Relaxed structures from a DFT study of interstitial F in amorphous In-Zn oxide (In:Zn = 1:5)

They can include metastable forms and reference structures, such as a clean host or a free molecule. Learned potentials proposed many of the starting structures, and made any amorphous part.

A periodic cell (FIn12O78Zn60, charge -1), relaxed in r2SCAN:
151
Lattice="12.2385 0 0 0 12.2385 0 0 0 12.2385" pbc="T T T"
Zn 7.62 3.357 0.042
Zn 8.871 8.164 0.03
O 11.343 3.057 0.133
Zn 6.156 6.466 0.062
O 9.367 10.066 0.087
O 2.099 1.672 0.242
Zn 10.217 4.82 0.312
Zn 0.815 6.627 0.436
O 12.021 8.68 0.418
Zn 1.17 0.039 0.722
Zn 6.346 0.18 0.677
Zn 4.144 2.012 0.716
Zn 0.924 3.155 0.684
O 1.9 4.885 0.71
In 10.123 1.526 0.944
O 6.485 2.077 0.88
O 11.451 12.069 1.131
O 8.981 3.7 1.416
O 4.503 0.19 1.492
O 11.423 5.937 1.543
Zn 3.72 10.625 1.579
O 6.833 10.711 1.728
Zn 1.054 9.302 1.777
Zn 10.916 7.857 1.897
Zn 8.719 10.119 1.91
In 4.006 7.192 1.972
O 1.904 7.515 1.964
O 8.99 8.107 2.031
O 6.021 6.246 2.074
O 1.906 10.998 2.207
O 4.265 3.092 2.413
Zn 2.668 4.195 2.46
Zn 7.387 2.085 2.577
O 0.96 3.258 2.704
Zn 5.579 4.446 2.698
O 9.103 1.205 2.787
O 4.38 9.066 2.814
Zn 11.831 4.626 2.936
Zn 7.569 7.147 2.931
Zn 11.208 11.245 2.908
O 11.742 9.325 3.047
Zn 8.869 4.49 3.083
Zn 4.444 1.141 3.229
O 3.527 5.698 3.513
In 6.052 10.348 3.64
Zn 1.68 6.663 3.736
O 9.353 10.691 3.674
O 6.356 0.866 3.825
O 7.05 3.747 3.799
Zn 0.983 1.781 3.93
O 11.69 0.575 4.053
O 10.421 3.888 4.129
O 2.817 1.032 4.233
Zn 10.299 2.01 4.202
O 8.66 6.062 4.202
O 7.084 8.575 4.181
Zn 2.204 11.449 4.203
Zn 8.282 0.002 4.403
O 0.221 5.691 4.516
Zn 3.576 9.103 4.719
O 4.287 10.938 4.676
Zn 0.219 8.954 4.784
O 1.969 8.089 5.04
Zn 6.265 2.261 5.126
Zn 10.538 5.953 5.092
In 9.105 9.115 5.081
Zn 4.367 5.072 5.303
O 0.768 10.752 5.368
O 10.85 7.932 5.48
O 7.09 11.061 5.51
O 4.673 3.178 5.635
O 9.51 0.935 5.685
O 1.111 2.515 5.719
In 7.726 4.821 5.723
Zn 3.018 2.292 5.838
Zn 0.908 4.448 5.832
Zn 6.272 7.831 5.843
In 11.241 11.946 6.009
O 5.993 5.909 6.152
O 4.401 8.259 6.309
Zn 5.245 11.595 6.275
O 2.731 5.081 6.365
O 7.475 2.898 6.563
Zn 2.617 7.03 6.655
O 7.928 8.418 6.743
O 9.926 10.418 6.735
O 9.485 5.43 6.757
Zn 11.729 7.92 7.218
Zn 1.294 10.783 7.308
O 3.167 10.976 7.324
O 5.217 0.963 7.369
Zn 8.756 1.536 7.354
O 0.056 4.101 7.541
In 7.873 10.523 7.51
O 0.177 0.224 7.675
Zn 0.617 2.183 7.723
Zn 5.873 2.779 7.726
O 1.054 7.01 7.827
Zn 8.918 7.069 7.769
Zn 3.371 0.492 8.025
Zn 10.377 4.231 7.982
O 2.674 2.275 8.057
Zn 3.301 4.272 8.085
In 4.253 9.306 8.137
O 5.83 10.666 8.079
O 0.195 9.542 8.225
Zn 5.66 6.229 8.364
F 3.58 6.539 8.421
O 8.075 0.121 8.633
O 9.908 2.463 8.611
O 5.172 4.355 8.579
O 10.458 7.728 8.717
Zn 10.499 9.754 8.737
O 7.565 6.44 9.006
In 0.759 5.377 9.101
In 5.921 0.175 9.38
O 5.378 8.011 9.384
Zn 1.167 8.367 9.449
O 8.457 9.652 9.389
O 6.559 2.172 9.641
Zn 12.236 0.027 9.741
O 2.872 9.202 9.733
O 0.413 1.936 9.847
O 11.073 4.934 9.772
Zn 7.225 8.266 9.829
O 2.358 4.355 9.865
O 3.749 0.301 10
Zn 8.484 2.073 9.967
O 10.781 11.086 10.144
In 2.477 2.148 10.359
Zn 11.042 3.024 10.365
Zn 5.585 3.68 10.38
Zn 8.301 5.367 10.374
Zn 10.918 6.852 10.396
O 0.662 6.917 10.682
In 8.739 11.326 10.702
Zn 2.929 10.904 10.808
O 9.031 3.706 10.946
Zn 4.056 8.142 10.89
O 1.088 11.323 11.226
O 6.604 11.472 11.193
O 4.074 3.162 11.418
O 6.644 4.871 11.47
Zn 3.214 4.981 11.531
O 8.983 0.976 11.557
O 9.476 6.484 11.606
O 6.934 8.175 11.836
Zn 11.438 10.393 11.917
O 4.139 6.652 12.12
O 4.125 9.812 12.088
Zn 6.077 9.856 12.233

A periodic cell (FIn12O78Zn60, charge -1), relaxed in HSE06:
151
Lattice="12.2385 0 0 0 12.2385 0 0 0 12.2385" pbc="T T T"
Zn 7.625 3.367 0.044
Zn 8.85 8.162 0.032
O 11.334 3.043 0.136
Zn 6.139 6.461 0.063
O 9.346 10.069 0.087
O 2.088 1.674 0.226
Zn 10.212 4.82 0.316
Zn 0.81 6.62 0.445
O 12.009 8.685 0.417
Zn 1.171 0.029 0.707
Zn 6.331 0.179 0.676
Zn 4.121 2.012 0.708
Zn 0.915 3.151 0.692
O 1.898 4.878 0.71
In 10.126 1.51 0.921
O 6.504 2.071 0.878
O 11.451 12.068 1.129
O 8.971 3.722 1.414
O 4.497 0.194 1.49
O 11.423 5.933 1.548
Zn 3.731 10.618 1.585
O 6.812 10.703 1.746
Zn 1.047 9.291 1.777
Zn 10.912 7.859 1.891
Zn 8.698 10.103 1.916
In 3.998 7.181 1.973
O 1.907 7.51 1.968
O 8.982 8.098 2.021
O 6.014 6.249 2.071
O 1.912 10.987 2.197
O 4.272 3.092 2.396
Zn 2.675 4.191 2.455
Zn 7.403 2.08 2.572
O 0.967 3.259 2.707
Zn 5.593 4.439 2.681
O 9.125 1.209 2.757
O 4.383 9.041 2.819
Zn 11.838 4.624 2.949
Zn 7.57 7.144 2.943
Zn 11.207 11.252 2.912
O 11.74 9.327 3.044
Zn 8.88 4.47 3.099
Zn 4.455 1.146 3.223
O 3.526 5.698 3.508
In 6.047 10.317 3.649
Zn 1.688 6.666 3.75
O 9.347 10.684 3.676
O 6.374 0.881 3.835
O 7.055 3.752 3.795
Zn 0.994 1.79 3.944
O 11.7 0.574 4.065
O 10.429 3.876 4.13
O 2.827 1.028 4.236
Zn 10.297 1.996 4.191
O 8.659 6.053 4.206
O 7.095 8.573 4.191
Zn 2.203 11.452 4.189
Zn 8.275 12.233 4.405
O 0.215 5.697 4.523
Zn 3.587 9.081 4.729
O 4.292 10.921 4.666
Zn 0.213 8.963 4.78
Zn 6.273 2.292 5.116
Zn 10.531 5.972 5.093
O 1.963 8.092 5.051
In 9.104 9.138 5.101
Zn 4.37 5.076 5.314
O 0.761 10.759 5.362
O 10.841 7.953 5.49
O 7.084 11.044 5.508
O 4.671 3.183 5.622
O 9.51 0.927 5.676
O 1.123 2.528 5.723
In 7.732 4.831 5.725
Zn 3.026 2.285 5.842
Zn 0.912 4.457 5.845
Zn 6.282 7.834 5.855
In 11.24 11.952 6.009
O 6.008 5.912 6.145
O 4.407 8.262 6.328
Zn 5.247 11.591 6.27
O 2.736 5.09 6.37
O 7.479 2.919 6.558
Zn 2.607 7.032 6.672
O 7.934 8.436 6.748
O 9.918 10.44 6.734
O 9.481 5.435 6.758
Zn 11.723 7.923 7.235
Zn 8.759 1.543 7.342
Zn 1.29 10.786 7.295
O 3.166 10.973 7.331
O 5.221 0.96 7.363
In 7.867 10.532 7.514
O 0.065 4.106 7.553
O 0.169 0.224 7.664
Zn 0.629 2.185 7.725
Zn 5.885 2.774 7.727
O 1.044 7.003 7.839
Zn 8.915 7.074 7.772
Zn 3.395 0.484 8.045
Zn 10.387 4.234 7.978
O 2.68 2.265 8.061
Zn 3.3 4.267 8.091
In 4.259 9.318 8.14
O 5.83 10.673 8.085
O 0.197 9.542 8.223
Zn 5.661 6.223 8.375
F 3.576 6.532 8.436
O 8.069 0.123 8.621
O 9.902 2.468 8.601
O 5.172 4.348 8.577
O 10.449 7.742 8.724
Zn 10.498 9.767 8.732
O 7.565 6.443 9.008
In 0.755 5.378 9.11
In 5.933 0.175 9.377
O 5.373 8.018 9.373
Zn 1.174 8.366 9.447
O 8.444 9.668 9.383
O 6.561 2.162 9.635
Zn 12.233 0.022 9.739
O 2.88 9.203 9.725
O 0.418 1.931 9.847
O 11.078 4.937 9.77
Zn 7.219 8.269 9.818
O 2.342 4.351 9.862
O 3.763 0.307 10.008
Zn 8.489 2.07 9.961
O 10.774 11.084 10.149
In 2.472 2.147 10.353
Zn 11.041 3.028 10.363
Zn 5.585 3.665 10.376
Zn 8.296 5.377 10.393
Zn 10.921 6.853 10.392
O 0.662 6.915 10.684
In 8.737 11.32 10.703
Zn 2.934 10.902 10.802
O 9.028 3.703 10.937
Zn 4.064 8.149 10.888
O 1.094 11.322 11.215
O 6.61 11.478 11.19
O 4.063 3.157 11.402
O 9.005 0.965 11.536
O 6.634 4.869 11.465
Zn 3.2 4.974 11.529
O 9.481 6.489 11.603
O 6.921 8.171 11.823
Zn 11.421 10.398 11.925
O 4.127 6.656 12.126
O 4.132 9.816 12.088
Zn 6.083 9.86 12.23
